Relaxed structures from a DFT study of F on O's site next to a vacancy of Hf in HfZrO4 (Pc)

They can include metastable forms and reference structures, such as a clean host or a free molecule. Learned potentials proposed many of the starting structures, and made any amorphous part.

A periodic cell (FHf23O95Zr24, charge -3), relaxed in HSE06:
143
Lattice="-5.2703 -10.0914 5.0721 -5.2277 5.0457 -10.1443 5.2845 -5.0457 -10.1443" pbc="T T T"
Zr -0.132 -1.182 -17.757
O -1.364 -4.861 -16.476
O -1.394 0.183 -16.472
O -0.667 -2.169 -15.92
O -3.221 -2.929 -15.74
Hf -2.418 -6.214 -15.205
Hf 0.222 -3.861 -15.23
Hf -2.417 -1.183 -15.19
O -1.152 -4.858 -13.951
O -3.791 -5.233 -13.915
O -3.8 -0.189 -13.933
O -1.182 0.191 -13.945
O -4.539 -7.912 -13.41
O -1.89 -7.205 -13.364
O 0.722 -2.875 -13.398
O -4.546 -2.885 -13.339
O -1.894 -2.149 -13.348
Zr -2.75 -8.934 -12.68
Zr -5.383 -6.223 -12.681
Zr -0.098 -6.214 -12.711
Zr -2.762 -3.855 -12.67
Zr 2.511 -3.853 -12.665
Zr -0.114 -1.173 -12.672
Zr -2.749 1.176 -12.669
O -1.522 -10.06 -11.533
O -4.076 -10.244 -11.414
O -4.027 -5.224 -11.389
O 1.2 -5.197 -11.405
O -1.405 -4.872 -11.406
O 3.858 -4.872 -11.403
O -3.978 -0.199 -11.395
O -1.356 0.193 -11.399
O -3.295 -7.902 -10.851
O -5.947 -7.232 -10.867
F -0.71 -7.162 -10.884
O -5.951 -2.173 -10.862
O -3.303 2.184 -10.872
O -3.306 -2.865 -10.835
O 1.938 -2.849 -10.847
O -0.68 -2.182 -10.849
Hf -2.407 -11.228 -10.131
Hf -5.072 -8.92 -10.147
Hf 2.808 -6.256 -10.144
Hf -2.469 -6.201 -10.118
Hf 0.187 -3.872 -10.134
Hf -5.077 -3.846 -10.143
Hf -2.414 -1.165 -10.138
Hf -5.047 1.171 -10.135
O -3.876 -10.299 -8.892
O 1.424 -5.253 -8.871
O -3.824 -5.223 -8.888
O -6.435 -4.88 -8.892
O -1.205 -4.851 -8.895
O 4.071 -4.84 -8.863
O -3.787 -0.171 -8.871
O -6.42 0.165 -8.883
O -1.16 0.17 -8.879
O -1.332 -9.961 -8.826
O -4.526 -7.917 -8.35
O -1.889 -12.327 -8.348
O -7.161 -7.234 -8.345
O -1.932 -7.185 -8.318
O 3.334 -7.234 -8.342
O -4.53 -2.868 -8.34
O 0.713 -2.881 -8.324
O -7.127 -2.216 -8.308
O -1.904 -2.172 -8.334
O -4.543 2.17 -8.312
O 0.713 -7.951 -7.877
Zr -0.135 -11.176 -7.682
Zr -2.728 -8.943 -7.657
Zr 2.422 -8.942 -7.613
Zr -0.156 -6.266 -7.567
Zr -5.396 -6.238 -7.617
Zr -8.041 -3.852 -7.606
Zr -2.762 -3.863 -7.615
Zr 2.478 -3.88 -7.606
Zr -5.407 -1.178 -7.599
Zr -0.134 -1.179 -7.602
Zr -2.753 1.203 -7.592
O -4.022 -5.231 -6.366
O -6.647 -4.869 -6.357
O -3.994 -10.272 -6.334
O 1.235 -10.31 -6.275
O -1.365 -9.873 -6.313
O -9.283 -5.225 -6.329
O 1.236 -5.243 -6.309
O -1.406 -4.847 -6.324
O -4.026 -0.185 -6.327
O -1.397 0.168 -6.329
O -0.71 -12.275 -5.79
O -3.317 -7.899 -5.77
O -5.95 -7.234 -5.814
O -8.569 -2.878 -5.754
O -3.335 -2.85 -5.828
O 1.921 -2.866 -5.785
O -5.965 -2.175 -5.78
O -0.697 -2.202 -5.805
O -3.335 2.193 -5.797
O -0.698 -7.177 -5.675
Hf 0.175 -13.949 -5.077
Hf -2.413 -11.255 -5.072
Hf -5.038 -8.891 -5.052
Hf 0.203 -8.894 -5.071
Hf -7.688 -6.216 -5.068
Hf -5.071 -3.879 -5.097
Hf 0.172 -3.887 -5.055
Hf -2.429 -1.198 -5.058
Hf -2.458 -6.205 -5.043
O -3.865 -5.188 -3.854
O -3.811 -10.269 -3.797
O -1.185 -9.905 -3.799
O -9.089 -5.247 -3.807
O -1.195 -4.878 -3.799
O -6.462 -4.841 -3.845
O -3.815 -0.179 -3.803
O -1.191 0.159 -3.8
O -7.169 -7.252 -3.313
O 0.717 -2.884 -3.254
O -4.558 -2.83 -3.326
O -1.883 -2.204 -3.302
O -1.937 -12.263 -3.249
O -4.557 -7.91 -3.233
O -1.947 -7.207 -3.224
Zr -2.796 -8.887 -2.503
Zr -5.397 -6.155 -2.459
Zr -0.171 -6.213 -2.519
Zr -0.162 -1.201 -2.52
Zr -2.853 -3.858 -2.442
O -3.847 -5.428 -1.367
O -4.045 -10.294 -1.251
O -1.413 -9.914 -1.264
O -1.34 -4.805 -1.243
O -3.286 -2.745 -0.861
O -5.962 -7.26 -0.703
O -0.661 -2.155 -0.68
O -3.307 -7.981 -0.634
Hf -2.463 -11.266 -0.002
Hf -5.08 -8.913 0.035
Hf -2.497 -6.174 0.003
O -3.836 -10.302 1.279
O -3.776 -5.347 1.375
O -4.58 -7.94 1.848

A periodic cell (FHf23O95Zr24, charge -3), relaxed in DD-r2SCAN (20.5% exact exchange):
143
Lattice="-5.2573 -10.0683 5.0593 -5.2122 5.0342 -10.1186 5.2723 -5.0342 -10.1186" pbc="T T T"
Zr -0.128 -1.178 -17.716
O -1.348 -4.845 -16.439
O -1.379 0.187 -16.433
O -0.658 -2.159 -15.869
O -3.2 -2.93 -15.683
Hf -2.409 -6.198 -15.171
Hf 0.224 -3.854 -15.195
Hf -2.407 -1.178 -15.154
O -3.789 -5.228 -13.891
O -1.155 -4.84 -13.923
O -3.796 -0.195 -13.905
O -1.184 0.198 -13.916
O -4.533 -7.905 -13.369
O 0.715 -2.879 -13.357
O -1.891 -7.176 -13.321
O -4.54 -2.889 -13.299
O -1.895 -2.13 -13.305
Zr -2.741 -8.913 -12.653
Zr -5.367 -6.206 -12.656
Zr -0.095 -6.2 -12.68
Zr -2.752 -3.847 -12.647
Zr 2.509 -3.844 -12.637
Zr -0.11 -1.168 -12.643
Zr -2.739 1.172 -12.641
O -1.509 -10.03 -11.506
O -4.056 -10.225 -11.388
O -4.005 -5.216 -11.367
O 1.209 -5.19 -11.378
O -1.39 -4.857 -11.382
O 3.858 -4.857 -11.378
O -3.958 -0.202 -11.371
O -1.343 0.198 -11.373
O -3.281 -7.888 -10.813
O -5.927 -7.211 -10.831
F -0.701 -7.139 -10.844
O -3.291 -2.864 -10.8
O 1.938 -2.847 -10.809
O -5.928 -2.164 -10.826
O -0.672 -2.172 -10.811
O -3.29 2.176 -10.836
Hf -2.4 -11.197 -10.112
Hf -5.058 -8.901 -10.126
Hf -2.46 -6.184 -10.1
Hf 2.799 -6.24 -10.123
Hf 0.188 -3.867 -10.113
Hf -5.061 -3.84 -10.124
Hf -2.407 -1.161 -10.117
Hf -5.033 1.167 -10.114
O -3.87 -10.281 -8.876
O 1.411 -5.254 -8.853
O -3.82 -5.218 -8.874
O -6.426 -4.86 -8.877
O -1.209 -4.833 -8.88
O -3.782 -0.177 -8.855
O -6.407 0.172 -8.867
O -1.163 0.178 -8.862
O -1.33 -9.927 -8.817
O 4.052 -4.823 -8.847
O -1.892 -12.283 -8.319
O -4.522 -7.909 -8.323
O -7.149 -7.205 -8.318
O -1.934 -7.156 -8.29
O 3.312 -7.207 -8.31
O -4.524 -2.873 -8.314
O 0.704 -2.888 -8.296
O -7.113 -2.198 -8.279
O -1.905 -2.156 -8.306
O -4.538 2.154 -8.284
O 0.687 -7.962 -7.815
Zr -0.133 -11.145 -7.671
Zr -2.719 -8.921 -7.643
Zr 2.421 -8.926 -7.597
Zr -5.38 -6.221 -7.603
Zr -2.753 -3.856 -7.602
Zr 2.473 -3.872 -7.591
Zr -8.018 -3.844 -7.593
Zr -5.387 -1.174 -7.584
Zr -0.131 -1.175 -7.588
Zr -2.742 1.199 -7.576
Zr -0.153 -6.252 -7.549
O -4.002 -5.222 -6.354
O -3.974 -10.251 -6.322
O 1.245 -10.296 -6.265
O -1.354 -9.847 -6.304
O -9.249 -5.217 -6.317
O 1.243 -5.236 -6.296
O -6.62 -4.853 -6.346
O -1.392 -4.834 -6.314
O -4.005 -0.188 -6.313
O -1.383 0.171 -6.316
O -0.704 -12.242 -5.766
O -5.931 -7.213 -5.792
O 1.92 -2.864 -5.762
O -3.322 -2.848 -5.806
O -5.944 -2.165 -5.756
O -0.692 -2.193 -5.78
O -3.321 2.185 -5.774
O -3.304 -7.884 -5.746
O -8.541 -2.878 -5.728
O -0.691 -7.149 -5.641
Hf 0.174 -13.919 -5.068
Hf -2.407 -11.226 -5.065
Hf 0.205 -8.874 -5.071
Hf -7.669 -6.198 -5.06
Hf -5.058 -3.871 -5.089
Hf -5.026 -8.873 -5.044
Hf -2.454 -6.186 -5.033
Hf 0.172 -3.88 -5.046
Hf -2.423 -1.192 -5.049
O -3.809 -10.254 -3.795
O -1.19 -9.872 -3.8
O -9.073 -5.242 -3.804
O -3.864 -5.184 -3.849
O -1.203 -4.854 -3.795
O -6.454 -4.82 -3.843
O -3.812 -0.184 -3.8
O -1.195 0.169 -3.796
O -7.156 -7.224 -3.301
O -4.554 -2.834 -3.312
O -1.888 -2.186 -3.285
O -1.94 -12.223 -3.234
O -4.552 -7.903 -3.22
O -1.952 -7.177 -3.207
O 0.706 -2.887 -3.239
Zr -2.786 -8.868 -2.504
Zr -0.171 -6.198 -2.52
Zr -5.384 -6.14 -2.459
Zr -0.161 -1.195 -2.518
Zr -2.847 -3.85 -2.438
O -3.832 -5.422 -1.368
O -4.025 -10.273 -1.253
O -1.4 -9.887 -1.266
O -1.33 -4.791 -1.245
O -3.277 -2.748 -0.845
O -5.946 -7.24 -0.694
O -0.658 -2.145 -0.666
O -3.293 -7.967 -0.623
Hf -2.457 -11.238 -0.007
Hf -5.067 -8.894 0.029
Hf -2.488 -6.16 -0.001
O -3.835 -10.286 1.268
O -3.771 -5.334 1.358
O -4.576 -7.928 1.848

A periodic cell (FHf23O95Zr24, charge -3), relaxed in r2SCAN:
143
Lattice="-5.2808 -10.1022 5.078 -5.2348 5.0511 -10.1561 5.2962 -5.0511 -10.1561" pbc="T T T"
Zr -0.126 -1.182 -17.784
O -1.358 -4.86 -16.497
O -1.387 0.188 -16.491
O -0.661 -2.17 -15.927
O -3.218 -2.934 -15.743
Hf 0.227 -3.867 -15.253
Hf -2.418 -6.219 -15.23
Hf -2.415 -1.182 -15.212
O -1.156 -4.853 -13.975
O -3.807 -0.198 -13.955
O -1.183 0.201 -13.967
O -3.801 -5.248 -13.943
O -4.556 -7.934 -13.418
O -1.903 -7.197 -13.372
O -4.563 -2.901 -13.35
O 0.715 -2.891 -13.408
O -1.906 -2.136 -13.355
Zr -2.75 -8.942 -12.702
Zr -5.39 -6.227 -12.706
Zr -0.095 -6.22 -12.73
Zr -2.763 -3.86 -12.697
Zr 2.521 -3.858 -12.686
Zr -0.108 -1.173 -12.692
Zr -2.749 1.177 -12.69
O -1.515 -10.062 -11.543
O -4.075 -10.26 -11.426
O -4.025 -5.235 -11.406
O 1.211 -5.209 -11.416
O -1.399 -4.872 -11.422
O 3.871 -4.874 -11.415
O -3.978 -0.203 -11.409
O -1.351 0.199 -11.412
O -3.295 -7.913 -10.851
O -5.953 -7.238 -10.869
F -0.704 -7.168 -10.883
O -5.955 -2.174 -10.864
O -3.305 2.187 -10.874
O -3.306 -2.87 -10.838
O 1.946 -2.854 -10.846
O -0.675 -2.182 -10.849
Hf -2.41 -11.236 -10.151
Hf -5.078 -8.931 -10.165
Hf 2.813 -6.262 -10.162
Hf -5.082 -3.853 -10.164
Hf 0.19 -3.88 -10.152
Hf -2.416 -1.165 -10.157
Hf -5.053 1.171 -10.154
Hf -2.469 -6.205 -10.14
O -3.881 -10.319 -8.908
O -1.328 -9.957 -8.855
O 1.422 -5.274 -8.885
O -3.832 -5.239 -8.907
O -6.449 -4.874 -8.909
O -1.21 -4.847 -8.913
O 4.076 -4.837 -8.879
O -3.794 -0.181 -8.887
O -6.431 0.174 -8.9
O -1.164 0.181 -8.895
O -4.544 -7.938 -8.353
O -1.904 -12.321 -8.348
O -7.184 -7.228 -8.349
O -1.943 -7.18 -8.325
O 3.326 -7.229 -8.343
O -4.548 -2.885 -8.345
O 0.704 -2.9 -8.327
O -7.149 -2.203 -8.308
O -1.918 -2.161 -8.337
O -4.561 2.158 -8.315
O 0.69 -7.988 -7.856
Zr -0.132 -11.182 -7.703
Zr -2.73 -8.951 -7.674
Zr 2.433 -8.955 -7.63
Zr -0.154 -6.272 -7.58
Zr -5.403 -6.242 -7.634
Zr -8.053 -3.857 -7.623
Zr -2.764 -3.869 -7.633
Zr 2.486 -3.886 -7.622
Zr -5.41 -1.178 -7.615
Zr -0.13 -1.179 -7.619
Zr -2.753 1.203 -7.607
O -4.022 -5.24 -6.374
O -6.652 -4.868 -6.365
O -3.994 -10.285 -6.342
O 1.248 -10.33 -6.287
O -1.361 -9.881 -6.326
O 1.246 -5.255 -6.316
O -9.294 -5.235 -6.336
O -1.401 -4.85 -6.334
O -4.026 -0.19 -6.333
O -1.392 0.172 -6.336
O -0.707 -12.287 -5.784
O -3.318 -7.907 -5.764
O -5.957 -7.24 -5.81
O -3.337 -2.855 -5.824
O 1.929 -2.87 -5.781
O -5.97 -2.175 -5.775
O -0.695 -2.203 -5.799
O -3.336 2.195 -5.793
O -0.696 -7.179 -5.663
O -8.58 -2.884 -5.747
Hf 0.176 -13.966 -5.088
Hf -2.416 -11.265 -5.086
Hf -5.046 -8.902 -5.064
Hf 0.207 -8.905 -5.091
Hf -7.701 -6.219 -5.081
Hf -2.463 -6.207 -5.054
Hf -5.078 -3.884 -5.11
Hf 0.175 -3.893 -5.068
Hf -2.432 -1.196 -5.07
O -3.876 -5.203 -3.863
O -6.477 -4.834 -3.856
O -3.821 -10.291 -3.808
O -1.191 -9.903 -3.814
O -9.108 -5.263 -3.817
O -1.204 -4.868 -3.809
O -3.824 -0.188 -3.813
O -1.195 0.172 -3.809
O -7.191 -7.247 -3.313
O 0.705 -2.899 -3.252
O -4.579 -2.848 -3.322
O -1.901 -2.192 -3.297
O -1.952 -12.263 -3.247
O -4.576 -7.93 -3.231
O -1.963 -7.198 -3.22
Zr -2.798 -8.898 -2.515
Zr -5.406 -6.159 -2.47
Zr -0.17 -6.218 -2.531
Zr -0.161 -1.2 -2.529
Zr -2.858 -3.863 -2.45
O -3.851 -5.441 -1.368
O -4.046 -10.308 -1.254
O -1.409 -9.921 -1.268
O -1.338 -4.807 -1.247
O -3.293 -2.759 -0.844
O -5.972 -7.265 -0.693
O -0.662 -2.157 -0.668
O -3.308 -7.991 -0.622
Hf -2.467 -11.275 -0.01
Hf -5.087 -8.923 0.027
Hf -2.496 -6.18 -0.004
O -3.848 -10.323 1.274
O -3.785 -5.353 1.358
O -4.6 -7.956 1.854
